Relaxed structures: amorphous Sn38In35Si27 oxide

A learned potential made each cell by melting and quenching, and DFT then relaxed it at 0 K.

A cell of the glass, with its volume free (In12O64Si10Sn13), relaxed in r2SCAN+rVV10:
99
Lattice="10.8237 0 0 0 10.8237 0 0 0 10.8237" pbc="T T T"
O 3.519 7.772 0.199
O 8.36 0.192 0.532
O 0.071 0.891 0.548
O 7.349 3.418 0.573
In 6.666 1.404 0.707
O 4.611 1.361 0.936
O 2.304 9.882 0.892
O 8.182 5.949 1.052
O 10.504 7.455 1.068
In 3.608 5.881 1.331
O 5.657 6.921 1.627
Si 8.917 7.293 1.637
O 8.068 8.67 1.585
O 4.75 4.195 1.731
O 0.57 3.209 1.763
Si 0.265 1.661 1.961
In 6.674 4.83 2.143
O 1.849 5.483 2.1
In 1.021 8.711 2.122
In 3.534 0.227 2.327
Sn 8.727 10.387 2.386
O 5.038 9.56 2.492
O 1.534 1.035 2.82
O 9.663 1.473 2.815
Si 5.326 8.003 2.81
O 7.101 0.689 2.85
Si 1.067 4.307 2.859
O 9.122 7.123 3.249
O 10.444 9.823 3.162
O 10.47 4.965 3.28
O 4.041 7.254 3.517
O 6.862 3.306 3.592
O 2.348 9.486 3.675
O 0.86 7.346 3.793
O 6.6 8.171 3.856
Si 10.353 6.388 3.984
O 1.74 3.616 4.158
O 4.534 0.8 4.348
Sn 8.149 2.006 4.333
O 6.743 5.544 4.264
In 6.09 10.218 4.458
In 0.98 0.05 4.598
O 4.513 4.087 4.581
Sn 2.584 7.824 4.806
O 8.111 0.007 4.97
Si 6.061 4.138 4.995
O 9.587 2.948 5.265
O 10.064 6.144 5.529
Sn 6.501 7.036 5.61
Sn 2.879 4.135 5.7
O 2.497 6.095 5.707
Si 3.988 1.017 5.899
O 6.646 2.827 5.912
O 5.363 8.699 5.981
O 9.879 8.734 6.01
O 2.737 10.815 5.982
O 0.107 0.379 6.415
O 3.427 2.398 6.426
O 5.853 5.253 6.444
Si 9.606 7.253 6.617
O 2.11 8.426 6.672
O 8.014 7.047 6.839
Sn 9.105 10.388 6.755
O 5.259 0.561 6.909
O 8.462 1.395 7.225
Sn 9.728 2.973 7.239
O 0.633 3.939 7.348
O 3.188 4.708 7.699
O 7.548 9.655 7.745
In 1.747 10.185 7.73
Sn 6.624 2.025 7.846
In 2.443 6.727 7.829
O 10.616 6.991 7.835
In 5.337 9.4 7.993
O 8.083 3.68 8.249
O 4.597 7.183 8.236
Sn 5.088 5.126 8.318
O 5.344 3.182 8.862
O 9.834 10.651 9.033
O 1.468 0.752 9.117
O 3.512 9.723 9.092
O 10.341 2.478 9.285
Sn 1.022 4.084 9.32
O 6.775 5.841 9.336
O 6.794 0.866 9.459
O 1.569 6.027 9.601
O 1.299 8.642 9.613
Si 0.014 0.958 9.729
Sn 8.031 9.831 9.734
Sn 10.664 7.169 9.809
O 8.883 8.023 9.911
Sn 8.168 4.639 10.048
O 10.074 5.131 9.962
O 6.145 9.14 9.959
O 4.338 5.319 10.221
In 5.545 7.249 10.318
Si 2.728 9.036 10.356
O 2.207 3.116 10.46
In 4.194 3.183 10.758

A cell of the glass, with its volume free (In12O62Si9Sn13), relaxed in r2SCAN+rVV10:
96
Lattice="10.7054 0 0 0 10.7054 0 0 0 10.7054" pbc="T T T"
Si 5.699 0.688 0.031
O 9.651 4.461 0.033
O 1.056 9.353 0.144
O 8.651 9.463 0.116
In 0.463 2.959 0.366
In 7.084 6.974 0.672
O 1.81 1.272 0.845
O 7.36 3.009 0.98
In 5.245 4.241 0.979
O 3.103 6.897 1.044
Si 1.655 6.22 1.055
O 1.56 4.573 1.282
O 9.252 6.783 1.316
Si 1.331 10.425 1.253
O 5.478 0.866 1.696
Sn 8.838 9.599 2.011
O 3.928 3.101 2.117
O 7.161 8.464 2.14
O 9.845 2.54 2.172
Si 8.346 3.221 2.227
O 10.682 10.571 2.165
O 6.125 5.638 2.282
O 2.596 10.04 2.261
Sn 3.435 1.197 2.405
O 0.989 6.873 2.449
O 8.674 4.686 2.805
O 8.226 0.521 2.96
In 3.115 7.668 2.986
In 2.262 4.012 3.174
Sn 9.852 6.306 3.217
O 7.139 2.932 3.367
O 1.841 2.018 3.549
O 9.703 8.511 3.499
Sn 6.438 1.049 3.638
O 3.458 5.567 3.565
In 10.586 1.346 3.727
O 4.605 8.792 3.768
Sn 6.883 4.919 4.132
In 6.593 8.006 4.1
O 4.462 0.933 4.173
O 0.432 4.884 4.186
O 8.2 6.574 4.303
O 6.536 9.995 4.807
O 5.773 6.371 5.041
Si 9.921 9.058 5.032
O 9.958 10.686 5.124
O 5.029 3.905 5.183
O 2.845 7.361 5.202
Sn 3.945 5.677 5.502
O 0.481 8.231 5.505
Sn 4.463 9.943 5.47
O 6.859 1.655 5.596
O 7.915 4.118 5.652
Si 0.514 4.576 5.799
O 8.621 8.678 5.94
O 2.516 9.834 5.933
O 0.204 2.968 6.041
Si 1.97 8.304 6.169
O 2.026 4.896 6.323
In 7.868 10.689 6.323
O 10.06 5.51 6.502
Sn 5.458 2.618 6.642
O 5.098 8.555 6.777
Si 8.589 4.831 6.904
O 4.849 0.636 7.074
O 3.599 2.831 7.548
O 4.251 5.76 7.465
O 7.576 6.007 7.469
O 8.969 1.119 7.624
O 1.861 7.766 7.671
Sn 10.622 2.262 7.945
In 8.584 7.863 7.9
O 9.1 3.782 8.061
O 1.36 0.8 8.235
O 6.354 3.568 8.156
O 7.299 9.634 8.17
In 2.754 4.575 8.427
O 9.968 9.38 8.392
Sn 3.344 1.078 8.476
Sn 5.809 5.499 8.688
Sn 5.296 9.075 8.664
In 1.289 9.323 8.857
O 3.396 9.829 8.904
O 1.16 3.451 9.078
Sn 8.728 0.03 9.352
O 5.957 7.367 9.477
O 8.864 6.797 9.599
In 7.962 3.255 9.733
O 9.815 1.761 9.9
O 4.231 4.792 9.912
O 7.083 1.171 9.956
O 4.46 1.558 10.109
O 6.844 5.081 10.365
O 0.713 6.448 10.444
O 5.601 9.814 10.482
Si 9.827 6.071 10.626

A cell of the glass, with its volume free (In12O62Si9Sn13), relaxed in r2SCAN+rVV10:
96
Lattice="10.6691 0 0 0 10.6691 0 0 0 10.6691" pbc="T T T"
Sn 0.188 4.366 0.023
O 8.76 4.651 0.005
Si 1.144 7.735 0.235
O 0.063 2.45 0.408
In 8.674 2.056 0.504
Sn 8.995 9.545 0.746
O 3.95 5.093 0.764
O 5.432 9.185 0.779
Si 5.797 0.148 0.947
In 4.381 7.208 0.911
O 7.434 0.262 1.038
O 6.473 6.229 0.977
In 1.639 0.81 1.247
O 8.952 7.558 1.267
O 10.339 0.195 1.602
O 0.906 7.654 1.841
O 4.997 1.149 1.884
Sn 4.331 3.076 1.9
O 6.182 3.738 1.904
O 0.442 4.811 1.98
O 2.686 9.884 2.026
O 2.462 2.413 2.217
Si 6.659 5.229 2.298
O 8.587 2.188 2.72
In 9.978 6.439 2.717
O 8.204 5.137 2.829
O 8.676 9.597 2.934
O 3.533 7.22 3.027
Sn 1.904 8.68 3.323
O 3.662 4.37 3.394
O 5.771 6.059 3.356
Sn 9.872 0.765 3.478
In 1.501 3.722 3.515
Si 3.527 5.869 4.049
O 0.731 10.297 4.139
O 10.511 2.546 4.324
Sn 8.765 3.647 4.255
O 1.867 5.778 4.32
O 0.129 7.566 4.307
O 6.46 10.223 4.337
Si 7.961 9.643 4.367
O 10.016 5.247 4.591
O 6.859 3.558 4.745
In 5.994 7.336 4.897
O 7.972 8.183 5.111
O 8.915 0.042 5.202
O 2.114 2.698 5.311
O 2.192 8.419 5.285
Si 0.517 6.158 5.364
O 4.304 6.081 5.488
O 3.891 0.724 5.775
O 4.83 8.799 5.814
In 0.178 9.236 5.873
O 4.636 3.228 6.031
Sn 5.651 10.592 6.124
Si 3.375 2.219 6.171
Si 6.242 3.198 6.186
O 9.048 3.383 6.42
O 1.144 4.985 6.455
O 6.641 1.646 6.667
O 10.639 7.103 6.712
In 0.505 2.992 6.757
O 6.497 6.949 6.866
Sn 3.177 8.758 6.939
O 6.602 4.3 7.34
In 8.335 7.878 7.313
O 1.528 9.64 7.52
O 10.479 1.249 7.601
O 9.579 9.489 7.567
O 6.924 9.839 7.598
O 2.796 2.22 7.692
Sn 4.946 6.048 7.656
In 8.4 0.819 7.811
O 3.081 6.942 7.754
Sn 8.469 4.149 8.241
In 1.182 5.996 8.243
O 4.307 9.936 8.158
O 8.403 6.175 8.544
O 10.46 4.191 8.615
O 4.432 4.552 8.746
Sn 0.357 10.465 8.912
In 3.714 1.134 9.157
O 7.968 2.454 9.167
Sn 5.881 9.183 9.307
O 5.354 7.253 9.363
O 2.01 4.549 9.704
O 9.246 0.242 9.849
O 1.943 0.472 9.926
O 7.785 8.536 9.87
O 5.579 0.503 9.98
Si 3.563 4.316 10.063
O 0.333 6.472 10.165
O 0.215 8.982 10.355
O 3.87 2.766 10.533
Sn 8.04 6.558 10.469
O 2.682 7.742 10.501

A cell of the glass, with its volume free (In12O62Si9Sn13), relaxed in r2SCAN+rVV10:
96
Lattice="10.8467 0 0 0 10.8467 0 0 0 10.8467" pbc="T T T"
Si 6.505 8.171 0.256
In 1.895 5.15 0.547
O 3.02 6.93 0.472
O 1.597 9.845 0.519
O 8.554 2.273 0.578
O 0.898 1.367 0.874
O 5.885 6.812 0.922
O 10.692 4.532 0.981
O 7.071 4.385 1.227
O 6.611 9.49 1.178
Sn 10.291 2.621 1.271
O 0.155 7.605 1.257
O 4.31 10.679 1.489
In 6.252 2.571 1.684
In 2.755 1.081 1.83
In 9.657 6.189 1.806
O 4.018 2.772 1.874
Si 6.509 5.676 1.929
O 9.643 10.109 2.227
In 3.91 7.136 2.367
Sn 0.596 9.302 2.425
O 7.017 0.867 2.61
O 7.767 6.472 2.667
O 2.508 5.257 2.767
O 5.214 5.437 2.904
O 2.181 8.119 2.911
Sn 5.691 10.219 2.899
O 1.636 0.029 3.233
O 9.976 2.035 3.167
O 5.334 8.308 3.289
Sn 8.697 0.375 3.587
Sn 3.92 3.843 3.569
O 10.572 5.494 3.562
O 5.775 2.93 3.858
Sn 1.462 6.642 4.12
O 0.027 8.168 4.147
O 4.446 0.073 4.313
O 8.159 3.828 4.296
In 6.998 7.659 4.301
O 2.467 2.66 4.377
O 7.38 9.762 4.412
In 0.74 1.363 4.488
O 3.442 6.912 4.762
Si 6.993 2.9 4.955
O 10.119 10.749 4.991
Sn 9.878 4.41 5.085
O 7.607 1.391 5.269
O 3.947 4.534 5.529
O 8.613 7.404 5.56
O 0.131 2.891 5.714
O 6.001 6.41 5.678
O 0.983 5.62 5.801
Si 4.368 6.118 5.844
Sn 9.993 8.891 5.787
Si 4.129 10.601 5.847
In 2.044 3.761 6.209
O 2.667 9.979 6.198
O 6.445 3.536 6.311
O 5.215 9.552 6.493
In 7.096 10.566 6.621
O 4.41 1.145 6.68
O 9.225 5.049 6.807
O 0.752 8.335 6.89
Sn 7.739 6.392 7.208
O 8.975 9.844 7.227
O 3.954 6.446 7.356
Si 1.813 9.458 7.513
In 0.206 6.143 7.811
O 2.56 2.466 7.89
Si 6.506 3.61 7.927
O 6.952 8.107 7.901
O 0.972 4.244 8.019
Si 4.036 1.769 8.147
In 4.843 8.102 8.106
O 1.138 10.796 8.085
O 9.329 7.151 8.24
O 6.643 5.167 8.333
O 7.805 2.752 8.377
O 5.11 2.939 8.455
O 2.717 8.688 8.657
O 6.846 10.774 8.742
Si 1.439 3.075 9.027
Sn 8.781 8.918 9.052
O 3.745 0.674 9.271
O 0.197 2.095 9.377
O 10.798 8.97 9.562
O 1.018 6.266 9.72
Sn 7.861 1.404 9.768
O 9.232 10.815 9.937
Sn 0.426 0.14 9.954
O 5.294 8.604 10.066
O 2.286 3.483 10.33
Sn 1.534 8.025 10.422
In 5.19 10.67 10.414
O 7.988 7.859 10.558
O 6.134 1.609 10.742
